Relaxed surfaces of MgSe2Zn (P3m1)

Miller indices refer to the conventional cell with roughly a = 4.0 Å, c = 6.5 Å. A slab's termination, or an adsorbate's site, needn't be the most stable one. Unless it was free, the lattice is the bulk crystal's, which may come from another functional.

A (01-12) slab (7 Mg, 14 Se and 7 Zn atoms), relaxed in r2SCAN with the first 12 atoms held:
28
Lattice="3.9819 0 0 0 9.5084 0 0 0 30.299" pbc="T T F"
Zn 1.991 8.371 11.908
Se 0 0.403 11.955
Mg 0 5.139 13.644
Se 1.991 6.733 13.633
Zn 0 1.364 14.282
Se 1.991 2.904 14.329
Mg 1.991 7.64 16.017
Se 0 9.235 16.007
Zn 1.991 3.865 16.655
Se 0 5.405 16.703
Mg 0 0.633 18.391
Se 1.991 2.228 18.381
Se 0 4.953 7.185
Zn 1.991 3.73 7.69
Se 1.991 1.568 8.697
Mg 0 0.029 9.278
Zn 0 5.901 9.416
Se 1.991 7.526 9.585
Mg 1.991 2.626 11.137
Se 0 4.251 11.191
Zn 0 6.228 19.095
Se 1.991 7.721 19.106
Mg 1.991 2.928 20.776
Se 0 4.623 20.957
Se 0 0.876 21.144
Zn 1.991 8.927 21.417
Mg 0 6.469 22.652
Se 1.991 7.667 23.458

A (11-20) slab (7 Mg, 14 Se and 7 Zn atoms), relaxed in r2SCAN:
28
Lattice="6.5454 0 0 0 6.8969 0 0 0 26.2658" pbc="T T F"
Se 1.29 1.264 6.651
Se 4.845 5.79 7.277
Zn 3.412 0.833 7.522
Mg 0.125 3.302 7.587
Mg 0.194 0.09 8.719
Se 4.682 2.281 9.101
Se 1.409 4.741 9.134
Zn 3.803 4.655 9.135
Se 1.259 1.176 10.969
Mg 0.292 3.571 11.128
Zn 3.645 1.049 11.2
Se 4.731 5.688 11.211
Mg 0.203 0.128 13.133
Se 4.682 2.215 13.133
Zn 3.704 4.562 13.133
Se 1.326 4.685 13.133
Zn 3.645 1.049 15.066
Mg 0.292 3.571 15.138
Se 4.731 5.688 15.055
Se 1.259 1.176 15.297
Se 1.409 4.741 17.132
Zn 3.803 4.655 17.131
Se 4.682 2.281 17.165
Mg 0.194 0.09 17.547
Zn 3.412 0.833 18.744
Mg 0.125 3.302 18.679
Se 4.845 5.79 18.989
Se 1.29 1.264 19.615

A (01-13) slab (7 Mg, 14 Se and 7 Zn atoms), relaxed in r2SCAN with the first 10 atoms held:
28
Lattice="3.9819 0 0 -1.991 12.2421 0 0 0 26.1209" pbc="T T F"
Zn 1.991 8.768 11.1
Se 0 4.582 11.267
Mg 1.991 3.02 11.586
Se 0 0.96 12.691
Zn 0 11.682 12.944
Se 1.991 7.496 13.11
Mg 0 5.934 13.43
Se 1.991 3.874 14.535
Zn 0 2.355 14.787
Se 0 10.41 14.954
Se 0 4.559 7.136
Se 1.991 10.666 7.186
Zn 1.991 3.465 7.839
Mg 0 9.468 8.175
Mg 0 0.105 8.968
Se 1.991 7.414 9.084
Zn 0 5.895 9.162
Se 1.991 1.629 9.373
Se 0 10.271 10.929
Mg 1.991 8.857 15.167
Se 0 6.741 16.32
Zn 1.991 5.25 16.647
Se 0 1.144 16.975
Mg 0 11.752 17.052
Zn 0 8.573 17.839
Mg 0 3.174 18.416
Se 1.991 9.785 18.386
Se 1.991 4.513 18.949

A (10-11) slab (5 Mg, 10 Se and 5 Zn atoms), relaxed in r2SCAN with the first 8 atoms held:
20
Lattice="3.9819 0 0 1.991 7.3983 0 0 0 29.1647" pbc="T T F"
Se 1.991 6.408 11.743
Zn 3.982 1.114 12.852
Mg 1.991 4.358 13.262
Se 1.991 1.486 14.347
Se 3.982 4.8 14.794
Zn 3.982 6.905 15.903
Mg 3.982 2.751 16.313
Se 1.991 7.277 17.398
Se 1.991 1.066 8.272
Se 1.991 4.948 8.457
Mg 3.982 0.02 9.221
Zn 1.991 2.905 9.708
Mg 3.982 5.345 10.117
Se 3.982 3.044 11.402
Se 1.991 3.146 18.024
Zn 1.991 5.458 19.033
Mg 1.991 0.841 19.649
Zn 3.982 3.34 19.989
Se 3.982 5.64 20.474
Se 3.982 1.378 21.141
